Relaxed point defects in CaRhBi2 (Cmcm)

Each is one defect in a periodic cell, named by the atoms that it adds and removes. Nearby atoms may have rearranged, and its site needn't be the most stable one. Unless it was free, the lattice is the bulk crystal's, which may come from another functional.

One Bi vacancy (Bi23Ca12Rh12), relaxed in r2SCAN+rVV10:
47
Lattice="0 11.5103 0 6.4438 -5.7551 7.9802 0 -23.0205 -15.9605" pbc="T T T"
Rh 0 -14.862 -13.961
Ca 0 -18.076 -13.922
Bi 0 -9.815 -12.597
Bi 2.162 -15.627 -12.293
Bi 2.182 -18.901 -11.619
Bi 0 -13.139 -11.637
Rh 0 -8.197 -10.067
Ca 2.116 -10.696 -10.047
Ca 0 -4.966 -9.996
Rh 4.315 -19.554 -9.931
Rh 2.16 -13.859 -9.943
Ca 4.413 -16.392 -9.837
Bi 4.457 -13.388 -8.28
Bi 2.117 -7.438 -8.316
Bi 0 -1.656 -8.308
Bi 4.321 -21.386 -7.658
Bi 0 -9.896 -7.673
Bi 2.125 -15.667 -7.649
Ca 2.175 -12.335 -6.073
Ca 4.307 -18.005 -6.016
Rh 2.162 -9.18 -6.011
Rh 0 -3.457 -5.967
Rh 4.071 -14.823 -5.905
Ca 0 -6.614 -5.917
Bi 4.282 -9.872 -4.313
Bi 0 1.643 -4.332
Bi 2.075 -4.117 -4.241
Bi 2.216 -7.379 -3.686
Bi 0 -1.604 -3.651
Bi 4.262 -13.146 -3.639
Rh 0 3.481 -2.17
Ca 4.328 -4.941 -2.067
Rh 4.283 -8.104 -1.963
Rh 2.129 -2.288 -1.951
Ca 2.031 0.873 -1.856
Ca 0 6.541 -1.916
Bi 4.327 -1.683 -0.336
Bi 1.987 3.878 -0.3
Bi 0 10.02 -0.29
Bi 4.318 -9.912 0.331
Bi 2.123 -4.12 0.322
Ca 4.269 -6.58 1.907
Rh 4.282 -3.425 1.97
Ca 2.137 -0.74 1.964
Rh 2.373 2.442 2.075
Bi 4.369 1.638 3.739
Bi 4.228 -1.624 4.294
